Relaxed crystal structures

ZrWC2 (P63/mmc), relaxed in r2SCAN:
{"group": "P6_3/mmc", "cell": {"a": 3.145, "c": 10.652}, "sites": [["Zr", "2a", 0, 0, 0], ["W", "2d", "1/3", "2/3", 0.75], ["C", "4f", "1/3", "2/3", 0.1323]]}

Zr2TaWC3N (P3m1), relaxed in r2SCAN:
{"group": "P3m1", "cell": {"a": 3.154, "c": 10.679}, "sites": [["Zr", "1a", 0, 0, 0], ["C", "1b", "1/3", "2/3", 0.1355], ["W", "1c", "2/3", "1/3", 0.2534], ["C", "1b", "1/3", "2/3", 0.3699], ["Zr", "1a", 0, 0, 0.4981], ["N", "1c", "2/3", "1/3", 0.6215], ["Ta", "1b", "1/3", "2/3", 0.7509], ["C", "1c", "2/3", "1/3", 0.871]]}

Zr2TaW2C5 (P3m1), relaxed in r2SCAN:
{"group": "P3m1", "cell": {"a": 3.118, "c": 13.584}, "sites": [["Zr", "1a", 0, 0, 0], ["C", "1b", "1/3", "2/3", 0.1067], ["W", "1c", "2/3", "1/3", 0.198], ["C", "1b", "1/3", "2/3", 0.2911], ["Zr", "1a", 0, 0, 0.3964], ["C", "1c", "2/3", "1/3", 0.5001], ["W", "1b", "1/3", "2/3", 0.5918], ["C", "1c", "2/3", "1/3", 0.6911], ["Ta", "1b", "1/3", "2/3", 0.8016], ["C", "1c", "2/3", "1/3", 0.8971]]}

ScZrW3C5 (P3m1), relaxed in r2SCAN:
{"group": "P3m1", "cell": {"a": 3.075, "c": 13.516}, "sites": [["Zr", "1a", 0, 0, 0], ["C", "1b", "1/3", "2/3", 0.1046], ["W", "1c", "2/3", "1/3", 0.1988], ["C", "1b", "1/3", "2/3", 0.2905], ["Sc", "1a", 0, 0, 0.3955], ["C", "1c", "2/3", "1/3", 0.5025], ["W", "1b", "1/3", "2/3", 0.5927], ["C", "1c", "2/3", "1/3", 0.6982], ["W", "1b", "1/3", "2/3", 0.8001], ["C", "1c", "2/3", "1/3", 0.8927]]}

ZrTiTaW2C5 (P3m1), relaxed in r2SCAN:
{"group": "P3m1", "cell": {"a": 3.065, "c": 13.399}, "sites": [["Zr", "1a", 0, 0, 0], ["C", "1b", "1/3", "2/3", 0.1099], ["W", "1c", "2/3", "1/3", 0.2034], ["C", "1b", "1/3", "2/3", 0.3003], ["Ti", "1a", 0, 0, 0.3954], ["C", "1c", "2/3", "1/3", 0.4883], ["W", "1b", "1/3", "2/3", 0.5836], ["C", "1c", "2/3", "1/3", 0.6846], ["Ta", "1b", "1/3", "2/3", 0.7972], ["C", "1c", "2/3", "1/3", 0.895]]}

ScZrW3C5 (Pmn21), relaxed in r2SCAN:
{"group": "Pmn2_1", "cell": {"a": 3.07, "b": 13.552, "c": 5.313}, "sites": [["Sc", "2a", 0, 0.1982, 0], ["Zr", "2a", 0, 0.8018, 0.0001], ["W", "2a", 0, -0.0006, 0.6661], ["W", "2a", 0, 0.3971, 0.3329], ["W", "2a", 0, 0.6037, 0.3345], ["C", "2a", 0, 0.0935, 0.3316], ["C", "2a", 0, 0.9067, 0.3343], ["C", "2a", 0, 0.3046, 0.6683], ["C", "2a", 0, 0.5001, 0.6669], ["C", "2a", 0, 0.6952, 0.6659]]}

LuZrW3C5 (Pmn21), relaxed in r2SCAN:
{"group": "Pmn2_1", "cell": {"a": 3.098, "b": 13.669, "c": 5.369}, "sites": [["Lu", "2a", 0, 0.1987, 0], ["Zr", "2a", 0, 0.8015, 0], ["W", "2a", 0, -0.0008, 0.6664], ["W", "2a", 0, 0.3983, 0.3337], ["W", "2a", 0, 0.6025, 0.3331], ["C", "2a", 0, 0.0927, 0.3373], ["C", "2a", 0, 0.9096, 0.3291], ["C", "2a", 0, 0.3068, 0.6632], ["C", "2a", 0, 0.4997, 0.6666], ["C", "2a", 0, 0.6914, 0.6706]]}

ScZrW2MoC5 (Pmn21), relaxed in r2SCAN:
{"group": "Pmn2_1", "cell": {"a": 3.072, "b": 13.528, "c": 5.32}, "sites": [["Sc", "2a", 0, 0.1978, 0], ["Zr", "2a", 0, 0.8011, 0], ["W", "2a", 0, -0.0006, 0.6661], ["Mo", "2a", 0, 0.3975, 0.3313], ["W", "2a", 0, 0.6038, 0.3361], ["C", "2a", 0, 0.0937, 0.3318], ["C", "2a", 0, 0.9067, 0.3339], ["C", "2a", 0, 0.305, 0.6699], ["C", "2a", 0, 0.4998, 0.667], ["C", "2a", 0, 0.6949, 0.6641]]}

ScZrW2MoC5 (Pm), relaxed in r2SCAN:
{"group": "Pm", "cell": {"a": 5.317, "b": 3.073, "c": 13.53, "beta": 90.01}, "sites": [["Sc", "1a", 0, 0, 0.1982], ["Sc", "1a", -0.0001, 0, 0.8025], ["Zr", "1b", 0.5001, 0.5, 0.198], ["Zr", "1b", 0.4998, 0.5, 0.8017], ["W", "1a", 0.6663, 0, 0.0001], ["Mo", "1b", 0.1666, 0.5, 0.0002], ["W", "1a", 0.3339, 0, 0.3965], ["W", "1a", 0.3322, 0, 0.6032], ["Mo", "1b", 0.8326, 0.5, 0.3969], ["W", "1b", 0.8342, 0.5, 0.6033], ["C", "1a", 0.3331, 0, 0.0934], ["C", "1a", 0.3333, 0, 0.9067], ["C", "1b", 0.8333, 0.5, 0.0933], ["C", "1b", 0.8329, 0.5, 0.9072], ["C", "1a", 0.6663, 0, 0.305], ["C", "1a", 0.668, 0, 0.6952], ["C", "1b", 0.1675, 0.5, 0.3051], ["C", "1b", 0.1654, 0.5, 0.6955], ["C", "1a", 0.6646, 0, 0.5005], ["C", "1b", 0.168, 0.5, 0.5002]]}

ScZrW2MoC5 (Pm), relaxed in LDA:
{"group": "Pm", "cell": {"a": 5.255, "b": 3.036, "c": 13.37, "beta": 90}, "sites": [["Sc", "1a", 0, 0, 0.1982], ["Sc", "1a", -0.0001, 0, 0.8029], ["Zr", "1b", 0.5001, 0.5, 0.1981], ["Zr", "1b", 0.4999, 0.5, 0.8024], ["W", "1a", 0.6661, 0, 0.0004], ["Mo", "1b", 0.1662, 0.5, 0.0004], ["W", "1a", 0.3341, 0, 0.3964], ["W", "1a", 0.3328, 0, 0.6038], ["Mo", "1b", 0.8333, 0.5, 0.3967], ["W", "1b", 0.8346, 0.5, 0.6039], ["C", "1a", 0.3321, 0, 0.0935], ["C", "1a", 0.3322, 0, 0.9073], ["C", "1b", 0.8339, 0.5, 0.0935], ["C", "1b", 0.8337, 0.5, 0.9075], ["C", "1a", 0.6674, 0, 0.3051], ["C", "1a", 0.6686, 0, 0.6957], ["C", "1b", 0.1666, 0.5, 0.3049], ["C", "1b", 0.1653, 0.5, 0.6961], ["C", "1a", 0.6656, 0, 0.5004], ["C", "1b", 0.1685, 0.5, 0.5003]]}

ScZrW2MoC5 (P63mc), relaxed in r2SCAN:
{"group": "P6_3mc", "cell": {"a": 3.083, "c": 26.932}, "sites": [["Mo", "2a", 0, 0, 0], ["C", "2b", "1/3", "2/3", 0.0459], ["Sc", "2b", "2/3", "1/3", 0.099], ["C", "2a", 0, 0, 0.1516], ["W", "2b", "1/3", "2/3", 0.1972], ["C", "2a", 0, 0, 0.25], ["W", "2b", "1/3", "2/3", 0.3012], ["C", "2a", 0, 0, 0.3473], ["Zr", "2b", "2/3", "1/3", 0.4005], ["C", "2b", "1/3", "2/3", 0.4534]]}
